Relaxed structures: Fm-3m Ca(100) on I-42d CuPN2(110)

8 cells of Ca(100) on 5 of CuPN2(110), with [01-1] along [001]; the film is strained by +0.1% and −2.4% in the plane and +1.3% along its normal. The learned potential PET-MAD placed the film on the substrate, for up to three pairs of terminations. DFT then relaxed up to 6 Å on each side of the interface, with the rest of the substrate held and the rest of the film rigid, and the same atoms of each slab alone.

The interface (Ca40Cu60N120P60), relaxed in r2SCAN+rVV10:
280
Lattice="-5.9265 4.8645 0 -12.9453 -9.729 0 0 0 44.8" pbc="T T F"
N -16.723 -6.481 6.893
N -11.764 -6.481 6.893
N -12.731 -1.616 6.893
N -7.771 -1.617 6.893
N -2.811 -1.617 6.893
Cu -13.176 -7.653 7.186
Cu -14.143 -2.788 7.186
Cu -9.183 -2.788 7.186
Cu -4.224 -2.788 7.186
Cu -5.19 2.076 7.186
P -16.314 -5.272 7.749
P -11.354 -5.272 7.749
N -14.86 -4.523 7.66
N -9.9 -4.523 7.66
P -12.321 -0.407 7.749
P -7.361 -0.407 7.749
P -2.402 -0.407 7.749
N -10.867 0.342 7.66
N -5.907 0.342 7.66
N -0.948 0.342 7.66
Cu -15.871 -7.226 8.696
Cu -10.912 -7.226 8.696
N -17.325 -4.361 8.691
N -12.365 -4.361 8.691
N -7.405 -4.361 8.691
Cu -11.879 -2.361 8.696
Cu -6.919 -2.361 8.696
N -8.372 0.503 8.691
N -3.413 0.503 8.691
Cu -7.886 2.503 8.696
P -13.92 -4.87 8.964
P -8.961 -4.87 8.964
P -9.927 -0.005 8.964
P -4.968 -0.005 8.964
P -0.008 -0.005 8.964
N -14.005 -6.489 9.23
N -9.046 -6.489 9.23
N -10.013 -1.625 9.23
N -5.053 -1.625 9.23
N -6.02 3.24 9.23
N -13.537 -8.916 10.285
N -14.504 -4.052 10.285
N -9.544 -4.052 10.285
N -10.511 0.813 10.285
N -5.551 0.812 10.285
P -13.427 -7.292 10.526
Cu -16.396 -4.881 10.508
Cu -11.436 -4.881 10.508
P -14.394 -2.427 10.526
P -9.434 -2.427 10.526
P -4.475 -2.427 10.526
Cu -12.403 -0.016 10.508
Cu -7.443 -0.016 10.508
Cu -2.483 -0.016 10.508
P -5.441 2.437 10.526
N -11.845 -6.9 10.759
N -12.812 -2.035 10.759
N -7.852 -2.035 10.759
N -2.892 -2.035 10.759
N -3.859 2.829 10.759
N -14.33 -6.888 11.846
N -9.371 -6.888 11.846
N -10.338 -2.023 11.846
N -5.378 -2.023 11.846
N -6.345 2.841 11.846
P -10.949 -7.297 12.079
Cu -13.912 -4.864 12.079
Cu -8.952 -4.864 12.079
P -11.916 -2.432 12.079
P -6.956 -2.432 12.079
Cu -9.919 0 12.079
Cu -4.96 0 12.079
Cu 0 0 12.079
P -7.923 2.432 12.079
P -2.963 2.432 12.079
N -16.964 -4.051 12.346
N -12.004 -4.051 12.346
N -7.044 -4.051 12.346
N -8.011 0.814 12.346
N -3.052 0.814 12.346
N -16.48 -6.483 13.386
N -11.521 -6.483 13.386
N -12.487 -1.618 13.386
N -7.528 -1.618 13.386
N -2.568 -1.618 13.386
Cu -13.429 -7.297 13.653
P -16.392 -4.865 13.653
P -11.432 -4.864 13.653
P -6.473 -4.864 13.653
Cu -14.395 -2.432 13.653
Cu -9.436 -2.432 13.653
Cu -4.476 -2.432 13.653
P -7.439 0 13.653
P -2.48 0 13.653
Cu -5.443 2.432 13.653
N -14.822 -4.462 13.919
N -9.862 -4.462 13.919
N -10.829 0.402 13.919
N -5.869 0.402 13.919
N -0.91 0.402 13.919
N -17.302 -4.462 14.96
N -12.342 -4.462 14.96
N -7.382 -4.462 14.96
N -8.349 0.402 14.96
N -3.39 0.402 14.96
Cu -10.949 -7.297 15.226
P -13.912 -4.864 15.226
P -8.952 -4.864 15.226
Cu -11.916 -2.432 15.226
Cu -6.956 -2.432 15.226
P -9.919 0 15.226
P -4.96 0 15.226
P 0 0 15.226
Cu -7.923 2.432 15.226
Cu -2.963 2.432 15.226
N -14 -6.483 15.492
N -9.041 -6.483 15.492
N -10.008 -1.618 15.492
N -5.048 -1.618 15.492
N -6.015 3.246 15.492
N -13.517 -8.915 16.533
N -14.484 -4.051 16.533
N -9.524 -4.051 16.533
N -10.491 0.814 16.533
N -5.531 0.814 16.533
P -13.429 -7.297 16.799
Cu -16.392 -4.865 16.799
Cu -11.432 -4.864 16.799
Cu -6.473 -4.864 16.799
P -14.395 -2.432 16.799
P -9.436 -2.432 16.799
P -4.476 -2.432 16.799
Cu -7.439 0 16.799
Cu -2.48 0 16.799
P -5.443 2.432 16.799
N -11.859 -6.895 17.066
N -12.825 -2.03 17.066
N -7.866 -2.03 17.066
N -2.906 -2.03 17.066
N -3.873 2.834 17.066
N -14.338 -6.895 18.106
N -9.379 -6.895 18.106
N -10.346 -2.03 18.106
N -5.386 -2.03 18.106
N -6.353 2.834 18.106
P -10.949 -7.297 18.373
Cu -13.912 -4.864 18.373
Cu -8.952 -4.864 18.373
P -11.916 -2.432 18.373
P -6.956 -2.432 18.373
Cu -9.919 0 18.373
Cu -4.96 0 18.373
Cu 0 0 18.373
P -7.923 2.432 18.373
P -2.963 2.432 18.373
N -16.964 -4.051 18.639
N -12.004 -4.051 18.639
N -7.044 -4.051 18.639
N -8.011 0.814 18.639
N -3.052 0.814 18.639
N -16.48 -6.483 19.68
N -11.521 -6.483 19.68
N -12.487 -1.618 19.68
N -7.528 -1.618 19.68
N -2.568 -1.618 19.68
Cu -13.426 -7.294 19.924
P -16.394 -4.862 19.949
Cu -14.394 -2.416 19.943
Cu -9.435 -2.421 19.948
Cu -5.443 2.437 19.946
P -11.421 -4.861 19.951
Cu -4.475 -2.418 19.96
P -12.392 0.004 19.956
P -7.444 0.004 19.961
P -2.488 0.001 19.956
N -9.845 -4.455 20.207
N -14.819 -4.444 20.195
N -10.819 0.419 20.216
N -5.867 0.409 20.215
N -0.912 0.408 20.198
N -17.303 -4.465 21.257
N -12.321 -4.461 21.256
N -7.353 -4.463 21.273
N -8.335 0.411 21.279
N -3.385 0.4 21.273
Cu -10.922 -7.324 21.485
P -13.892 -4.864 21.487
P -8.923 -4.86 21.514
Cu -11.902 -2.462 21.529
Cu -6.954 -2.465 21.529
P -9.909 0.023 21.531
P -4.962 0.012 21.531
P -0.009 0.006 21.511
Cu -7.938 2.403 21.538
Cu -2.967 2.402 21.497
N -14.024 -6.484 21.728
N -9.038 -6.48 21.78
N -10.019 -1.6 21.779
N -5.077 -1.606 21.806
N -6.055 3.25 21.775
N -13.532 -8.91 22.823
N -14.446 -4.063 22.82
N -9.478 -4.038 22.832
N -10.473 0.83 22.867
N -5.53 0.828 22.853
P -13.394 -7.279 23.031
P -14.346 -2.429 23.079
P -9.374 -2.403 23.064
P -4.431 -2.397 23.1
P -5.389 2.46 23.06
N -11.83 -6.806 23.211
Cu -16.359 -4.728 23.2
N -3.831 2.951 23.233
Cu -11.304 -4.775 23.348
N -12.775 -1.982 23.31
N -7.81 -1.925 23.3
N -2.867 -1.893 23.302
Cu -2.475 0.159 23.38
Cu -6.398 -4.789 23.459
Cu -7.393 0.122 23.457
N -9.313 -6.93 24.431
N -14.237 -6.845 24.388
N -10.256 -2.018 24.425
Cu -13.463 -5.018 24.496
N -5.302 -2.012 24.492
N -6.241 2.872 24.455
Cu -8.627 -5.107 24.644
P -11.017 -7.175 24.668
P -15.891 -7.021 24.689
Cu -18.428 -5.067 24.661
Cu -9.585 -0.182 24.722
P -11.939 -2.338 24.772
P -7.006 -2.29 24.78
Cu -4.613 -0.155 24.752
P -7.928 2.662 24.757
N -17.029 -3.916 24.933
N -12.011 -3.947 25.115
N -3.277 1.138 25.116
N -7.264 -3.871 25.151
N -8.23 1.095 25.162
Ca -15.26 -3.987 26.293
Ca -9.4 -2.958 26.427
Ca -1.68 0.322 26.445
Ca -4.075 -2.615 26.552
Ca -4.82 2.5 26.555
Ca -11.931 -5.584 26.732
Ca -7.226 -0.172 26.732
Ca -12.59 -0.484 26.78
Ca -11.901 -8.908 29.614
Ca -14.86 -6.474 29.638
Ca -9.404 -5.819 29.708
Ca -9.87 -0.384 29.725
Ca -4.399 0.157 29.705
Ca -7.346 2.629 29.732
Ca -12.387 -3.354 29.766
Ca -6.89 -2.806 29.782
Ca -12.132 -6.16 32.579
Ca -15.095 -3.728 32.579
Ca -9.636 -3.12 32.579
Ca -4.177 -2.512 32.579
Ca -12.599 -0.688 32.579
Ca -7.141 -0.08 32.579
Ca -1.682 0.529 32.579
Ca -4.645 2.961 32.579
Ca -11.898 -8.897 35.378
Ca -14.861 -6.465 35.378
Ca -9.402 -5.857 35.378
Ca -12.365 -3.425 35.378
Ca -6.907 -2.817 35.378
Ca -9.87 -0.385 35.378
Ca -4.411 0.224 35.378
Ca -7.374 2.656 35.378
Ca -12.128 -6.161 38.103
Ca -15.091 -3.729 38.103
Ca -9.632 -3.12 38.103
Ca -4.173 -2.512 38.103
Ca -12.595 -0.688 38.103
Ca -7.137 -0.08 38.103
Ca -1.678 0.528 38.103
Ca -4.641 2.96 38.103

The strained slab of Fm-3m Ca(100) alone (Ca40), relaxed in r2SCAN+rVV10:
40
Lattice="-5.9265 4.8645 0 -12.9453 -9.729 0 0 0 25.6" pbc="T T F"
Ca -12.109 -6.125 7.271
Ca -15.074 -3.695 7.271
Ca -9.632 -3.065 7.272
Ca -4.131 -2.5 7.276
Ca -12.595 -0.634 7.27
Ca -7.086 -0.059 7.261
Ca -1.671 0.563 7.264
Ca -4.627 2.999 7.273
Ca -11.88 -8.86 10.004
Ca -14.844 -6.43 10.005
Ca -9.389 -5.815 10.005
Ca -12.352 -3.382 10.003
Ca -6.884 -2.785 10.003
Ca -9.844 -0.353 10.006
Ca -4.388 0.255 10.001
Ca -7.353 2.685 10.007
Ca -12.112 -6.126 12.814
Ca -15.076 -3.694 12.814
Ca -9.617 -3.086 12.814
Ca -4.158 -2.478 12.814
Ca -12.58 -0.654 12.814
Ca -7.121 -0.046 12.814
Ca -1.663 0.563 12.814
Ca -4.626 2.995 12.814
Ca -11.878 -8.863 15.614
Ca -14.841 -6.431 15.614
Ca -9.383 -5.823 15.614
Ca -12.346 -3.391 15.614
Ca -6.887 -2.783 15.614
Ca -9.85 -0.35 15.614
Ca -4.392 0.258 15.614
Ca -7.355 2.69 15.614
Ca -12.108 -6.127 18.339
Ca -15.072 -3.694 18.339
Ca -9.613 -3.086 18.339
Ca -4.154 -2.478 18.339
Ca -12.576 -0.654 18.339
Ca -7.117 -0.046 18.339
Ca -1.659 0.562 18.339
Ca -4.622 2.994 18.339
